Relaxed structures from a DFT study of Sc on Hf's site in HfO2 (P21/c)

They can include metastable forms and reference structures, such as a clean host or a free molecule. Learned potentials proposed many of the starting structures, and made any amorphous part.

A periodic cell (Hf47O96Sc, charge -1), relaxed in HSE06:
144
Lattice="-4.2463 10.3485 -5.2284 4.2463 10.3485 5.2284 11.134 -5.1742 -5.2284" pbc="T T T"
Hf 7.781 7.545 -8.93
O 6.209 6.429 -7.958
O 6.688 3.918 -7.731
O 6.683 9.093 -7.725
O 8.529 1.705 -7.048
O 3.402 6.879 -7.047
O 8.523 6.882 -7.043
Hf 5.116 2.804 -6.756
Hf -0.013 7.975 -6.753
Hf 5.11 7.98 -6.751
Hf 7.339 0.218 -6.31
Hf 2.216 5.385 -6.311
Hf 7.337 5.388 -6.314
Hf 2.197 10.582 -6.315
Hf 7.342 10.564 -6.315
O 9.05 -0.882 -6.023
O 3.933 4.297 -6.031
O 9.056 4.294 -6.027
O -1.199 9.464 -6.022
O 3.925 9.468 -6.023
O 9.054 9.469 -6.02
O 10.894 -3.845 -5.343
O 5.766 1.332 -5.348
O 10.896 1.33 -5.343
O 0.64 6.501 -5.345
O 5.774 6.509 -5.343
O 10.894 6.505 -5.34
O 0.658 11.663 -5.317
O 5.777 11.681 -5.344
O 10.895 11.674 -5.346
O 6.245 3.84 -5.125
O 1.12 9.009 -5.113
O 6.247 9.019 -5.112
O 8.085 0.881 -4.434
O 8.087 6.05 -4.433
O 2.96 6.058 -4.433
O -2.173 11.222 -4.427
O 2.978 11.243 -4.437
O 8.088 11.227 -4.43
Hf 9.796 -0.21 -4.145
Hf 4.671 4.938 -4.123
Hf 9.798 4.953 -4.142
Hf -0.443 10.148 -4.149
Hf 4.67 10.134 -4.146
Hf 9.799 10.131 -4.138
Hf 9.804 15.306 -4.145
Hf 6.881 2.378 -3.684
Hf 12.029 2.371 -3.703
Hf 1.774 7.545 -3.703
Hf 6.895 7.538 -3.697
Hf 12.024 7.546 -3.697
Hf 1.763 12.725 -3.719
Hf 6.9 12.721 -3.7
Hf 12.034 12.721 -3.704
O 8.615 -1.709 -3.41
O 3.477 3.476 -3.431
O 8.623 3.46 -3.412
O -1.635 8.639 -3.412
O 3.486 8.647 -3.409
O 8.612 8.636 -3.412
O -1.644 13.813 -3.402
O 3.493 13.815 -3.409
O 8.617 13.814 -3.413
O 5.357 1.226 -2.738
O 10.46 1.255 -2.729
O 0.204 6.433 -2.736
O 5.316 6.435 -2.728
O 10.453 6.427 -2.729
O 0.196 11.609 -2.72
O 5.333 11.603 -2.73
O 10.459 11.605 -2.731
O 5.331 16.772 -2.728
O 5.806 -1.273 -2.492
O 0.669 3.92 -2.499
O 5.834 3.928 -2.525
O 10.936 3.919 -2.498
O 0.679 9.099 -2.501
O 5.806 9.091 -2.498
O 10.924 9.091 -2.494
O 0.673 14.26 -2.49
O 5.809 14.261 -2.497
O 2.494 1.697 -1.829
O 7.658 1.706 -1.816
O 12.774 1.71 -1.815
O 2.514 6.895 -1.816
O 7.64 6.872 -1.821
O 12.768 6.884 -1.816
O 2.52 12.053 -1.822
O 7.649 12.055 -1.82
O 2.521 17.224 -1.821
Hf -0.891 2.801 -1.529
Sc 4.212 2.792 -1.542
Hf 9.36 2.803 -1.529
Hf -0.888 7.974 -1.532
Hf 4.235 7.977 -1.526
Hf 9.348 7.97 -1.526
Hf -0.895 13.15 -1.525
Hf 4.232 13.148 -1.527
Hf 1.342 0.228 -1.096
Hf 1.359 5.377 -1.08
Hf 6.438 5.358 -1.092
Hf 11.587 5.389 -1.085
Hf 1.335 10.569 -1.089
Hf 6.462 10.564 -1.085
Hf 1.331 15.736 -1.092
O 3.049 4.311 -0.786
O 8.182 4.297 -0.799
O 13.302 4.295 -0.799
O 3.048 9.473 -0.795
O 8.174 9.466 -0.798
O 3.042 14.637 -0.794
O 4.89 6.513 -0.116
O 10.018 6.506 -0.114
O 4.891 11.677 -0.117
O 0.233 3.841 0.118
O 10.495 3.845 0.117
O 5.398 3.87 0.143
O 0.239 9.017 0.114
O 5.365 9.019 0.115
O 10.49 9.018 0.12
O 0.234 14.191 0.121
O 5.359 14.194 0.114
O 0.232 19.357 0.115
O 2.079 6.059 0.804
O 7.214 6.06 0.793
O 12.334 6.052 0.797
O 2.076 11.231 0.796
O 7.21 11.222 0.791
O 2.079 16.402 0.791
Hf 3.796 4.94 1.065
Hf 8.914 4.958 1.086
Hf 3.796 10.139 1.087
Hf 8.925 10.134 1.096
Hf 3.796 15.305 1.088
Hf 6.022 7.54 1.522
Hf 11.146 7.546 1.531
Hf 6.044 12.721 1.546
O 2.608 8.644 1.819
O 7.734 8.641 1.821
O 2.598 13.821 1.822
O 4.452 6.43 2.496
O 4.422 11.606 2.496
O 4.927 9.094 2.727
Hf 3.358 7.976 3.697

A periodic cell (Hf47O96Sc, charge -1), relaxed in DD-r2SCAN (22% exact exchange):
144
Lattice="-4.2408 10.328 -5.2028 4.2408 10.328 5.2028 11.0645 -5.164 -5.2028" pbc="T T T"
Hf 7.715 7.534 -8.886
O 6.149 6.415 -7.914
O 6.639 3.913 -7.698
O 6.635 9.078 -7.692
O 8.452 1.724 -6.995
O 3.349 6.888 -6.993
O 8.445 6.89 -6.99
Hf 5.073 2.796 -6.722
Hf -0.031 7.957 -6.719
Hf 5.067 7.961 -6.718
Hf 7.283 0.215 -6.279
Hf 2.186 5.372 -6.28
Hf 7.281 5.375 -6.283
Hf 7.286 10.54 -6.284
Hf 2.166 10.558 -6.284
O 9.003 -0.858 -6.012
O 3.912 4.313 -6.021
O 9.009 4.307 -6.015
O -1.196 9.467 -6.011
O 3.903 9.471 -6.011
O 9.007 9.473 -6.009
O 10.818 -3.834 -5.311
O 5.716 1.332 -5.315
O 10.82 1.331 -5.311
O 0.615 6.491 -5.313
O 5.723 6.498 -5.311
O 10.819 6.495 -5.308
O 0.634 11.643 -5.286
O 5.726 11.661 -5.312
O 10.82 11.654 -5.314
O 6.207 3.831 -5.105
O 1.106 8.991 -5.093
O 6.208 9 -5.092
O 8.018 0.86 -4.393
O 2.918 6.026 -4.392
O 8.02 6.018 -4.392
O -2.191 11.18 -4.386
O 2.936 11.199 -4.394
O 8.02 11.184 -4.388
Hf 9.738 -0.206 -4.124
Hf 4.639 4.933 -4.103
Hf 9.74 4.947 -4.121
Hf -0.452 10.131 -4.128
Hf 4.637 10.118 -4.124
Hf 9.741 10.116 -4.117
Hf 9.746 15.28 -4.124
Hf 6.835 2.377 -3.666
Hf 11.958 2.37 -3.685
Hf 1.753 7.534 -3.684
Hf 6.849 7.528 -3.679
Hf 11.952 7.535 -3.679
Hf 1.743 12.704 -3.7
Hf 6.854 12.7 -3.682
Hf 11.963 12.7 -3.686
O 8.578 -1.725 -3.412
O 3.468 3.447 -3.436
O 8.585 3.433 -3.414
O -1.623 8.602 -3.413
O 3.474 8.609 -3.41
O 8.575 8.599 -3.413
O -1.632 13.766 -3.403
O 3.481 13.767 -3.41
O 8.58 13.765 -3.415
O 5.316 1.224 -2.718
O 10.395 1.252 -2.71
O 0.188 6.419 -2.716
O 5.276 6.421 -2.708
O 10.388 6.413 -2.709
O 0.181 11.585 -2.701
O 5.293 11.579 -2.711
O 10.393 11.581 -2.712
O 5.29 16.738 -2.709
O 5.777 -1.267 -2.484
O 0.665 3.915 -2.492
O 5.806 3.925 -2.517
O 10.882 3.914 -2.491
O 0.675 9.084 -2.493
O 5.777 9.076 -2.491
O 10.871 9.076 -2.487
O 0.668 14.235 -2.483
O 5.78 14.237 -2.49
O 2.46 1.716 -1.801
O 7.601 1.724 -1.787
O 12.691 1.729 -1.787
O 2.481 6.904 -1.787
O 7.583 6.881 -1.793
O 12.685 6.893 -1.787
O 2.487 12.052 -1.793
O 7.591 12.054 -1.791
O 2.488 17.212 -1.793
Hf -0.89 2.794 -1.521
Sc 4.192 2.783 -1.532
Hf 9.311 2.795 -1.521
Hf -0.887 7.956 -1.523
Hf 4.211 7.959 -1.518
Hf 9.3 7.953 -1.517
Hf -0.894 13.121 -1.517
Hf 4.208 13.12 -1.518
Hf 1.331 0.225 -1.09
Hf 6.402 5.347 -1.086
Hf 1.347 5.364 -1.076
Hf 11.526 5.376 -1.08
Hf 1.323 10.545 -1.083
Hf 6.425 10.541 -1.08
Hf 1.319 15.702 -1.086
O 3.047 4.326 -0.801
O 8.154 4.311 -0.813
O 13.25 4.309 -0.813
O 3.045 9.477 -0.81
O 8.147 9.47 -0.813
O 3.039 14.63 -0.809
O 4.86 6.503 -0.109
O 9.963 6.497 -0.108
O 4.86 11.657 -0.11
O 0.238 3.832 0.112
O 10.45 3.835 0.111
O 5.378 3.86 0.137
O 0.244 8.998 0.108
O 5.346 9 0.109
O 10.446 8.999 0.114
O 0.24 14.161 0.115
O 5.34 14.165 0.109
O 0.238 19.318 0.109
O 2.055 6.026 0.819
O 7.167 6.028 0.809
O 12.261 6.019 0.812
O 2.053 11.188 0.812
O 7.161 11.178 0.806
O 2.056 16.349 0.807
Hf 3.782 4.935 1.06
Hf 8.875 4.952 1.081
Hf 3.782 10.123 1.083
Hf 8.886 10.119 1.092
Hf 3.782 15.278 1.083
Hf 5.995 7.53 1.515
Hf 11.094 7.535 1.524
Hf 6.018 12.7 1.539
O 2.615 8.606 1.791
O 7.717 8.604 1.794
O 2.605 13.773 1.794
O 4.43 6.415 2.489
O 4.401 11.581 2.49
O 4.917 9.079 2.708
Hf 3.354 7.957 3.68

A periodic cell (Hf47O96Sc, charge -1), relaxed in r2SCAN:
144
Lattice="-4.2421 10.3633 -5.2226 4.2421 10.3633 5.2226 11.0983 -5.1817 -5.2226" pbc="T T T"
Hf 7.745 7.555 -8.922
O 6.172 6.436 -7.946
O 6.67 3.927 -7.725
O 6.666 9.109 -7.719
O 8.484 1.73 -7.019
O 3.37 6.911 -7.018
O 8.478 6.914 -7.014
Hf 5.097 2.811 -6.746
Hf -0.018 7.989 -6.743
Hf 5.092 7.994 -6.741
Hf 7.309 0.221 -6.305
Hf 2.199 5.395 -6.305
Hf 7.306 5.398 -6.309
Hf 2.18 10.599 -6.309
Hf 7.311 10.582 -6.31
O 9.032 -0.86 -6.037
O 3.929 4.327 -6.046
O 9.037 4.322 -6.04
O -1.19 9.5 -6.036
O 3.92 9.504 -6.036
O 9.035 9.505 -6.034
O 10.848 -3.846 -5.333
O 5.734 1.337 -5.338
O 10.85 1.337 -5.333
O 0.621 6.514 -5.336
O 5.741 6.521 -5.333
O 10.848 6.518 -5.331
O 0.641 11.682 -5.308
O 5.744 11.702 -5.334
O 10.85 11.694 -5.337
O 6.233 3.844 -5.122
O 1.121 9.02 -5.11
O 6.234 9.03 -5.109
O 8.045 0.863 -4.407
O 2.933 6.046 -4.407
O 8.047 6.038 -4.406
O -2.186 11.218 -4.401
O 2.952 11.237 -4.409
O 8.047 11.222 -4.403
Hf 9.769 -0.211 -4.138
Hf 4.658 4.945 -4.117
Hf 9.77 4.959 -4.135
Hf 4.656 10.147 -4.138
Hf 9.772 10.145 -4.131
Hf -0.444 10.161 -4.142
Hf 9.776 15.327 -4.138
Hf 6.854 2.381 -3.682
Hf 11.989 2.373 -3.701
Hf 6.869 7.548 -3.695
Hf 1.762 7.554 -3.7
Hf 11.984 7.556 -3.695
Hf 1.751 12.742 -3.716
Hf 6.874 12.739 -3.698
Hf 11.995 12.738 -3.701
O 3.48 3.459 -3.451
O 8.601 -1.731 -3.427
O 8.608 3.444 -3.429
O -1.622 8.631 -3.429
O 3.486 8.638 -3.425
O 8.599 8.628 -3.429
O -1.632 13.812 -3.419
O 3.493 13.813 -3.426
O 8.603 13.812 -3.43
O 5.329 1.227 -2.731
O 10.419 1.255 -2.722
O 0.189 6.44 -2.729
O 5.289 6.442 -2.721
O 10.412 6.434 -2.722
O 0.182 11.624 -2.714
O 5.306 11.618 -2.723
O 10.418 11.62 -2.725
O 5.303 16.794 -2.721
O 5.797 -1.271 -2.491
O 0.674 3.929 -2.499
O 5.827 3.939 -2.525
O 10.914 3.929 -2.498
O 0.684 9.116 -2.501
O 5.798 9.108 -2.498
O 10.903 9.108 -2.494
O 0.678 14.284 -2.491
O 5.801 14.286 -2.497
O 2.471 1.723 -1.805
O 7.623 1.731 -1.792
O 12.725 1.735 -1.791
O 2.491 6.929 -1.791
O 7.605 6.904 -1.797
O 12.719 6.916 -1.792
O 2.497 12.094 -1.798
O 7.613 12.096 -1.795
O 2.498 17.271 -1.797
Hf -0.887 2.808 -1.525
Sc 4.206 2.799 -1.535
Hf 9.337 2.81 -1.525
Hf -0.885 7.988 -1.527
Hf 4.225 7.992 -1.522
Hf 9.325 7.985 -1.522
Hf -0.892 13.171 -1.521
Hf 4.222 13.17 -1.522
Hf 1.334 0.231 -1.096
Hf 1.35 5.388 -1.081
Hf 6.417 5.37 -1.092
Hf 11.552 5.399 -1.086
Hf 1.326 10.586 -1.089
Hf 6.44 10.582 -1.085
Hf 1.322 15.761 -1.092
O 3.053 4.342 -0.806
O 8.172 4.326 -0.818
O 13.28 4.324 -0.819
O 3.052 9.51 -0.815
O 8.165 9.502 -0.819
O 3.046 14.681 -0.814
O 4.867 6.526 -0.112
O 9.982 6.519 -0.11
O 4.869 11.698 -0.112
O 0.242 3.845 0.114
O 10.478 3.848 0.114
O 5.392 3.872 0.138
O 0.248 9.028 0.111
O 5.361 9.03 0.112
O 10.473 9.029 0.117
O 0.244 14.209 0.117
O 5.355 14.213 0.111
O 0.241 19.383 0.112
O 2.06 6.046 0.825
O 7.183 6.048 0.814
O 12.29 6.04 0.817
O 2.058 11.226 0.817
O 7.178 11.216 0.812
O 2.061 16.404 0.812
Hf 3.79 4.947 1.066
Hf 8.896 4.964 1.087
Hf 8.907 10.148 1.098
Hf 3.791 10.152 1.089
Hf 3.79 15.326 1.089
Hf 6.004 7.55 1.519
Hf 11.116 7.556 1.528
Hf 6.028 12.739 1.543
O 2.616 8.636 1.796
O 7.73 8.632 1.799
O 2.606 13.82 1.799
O 4.433 6.437 2.496
O 4.403 11.62 2.497
O 4.928 9.111 2.721
Hf 3.358 7.99 3.696
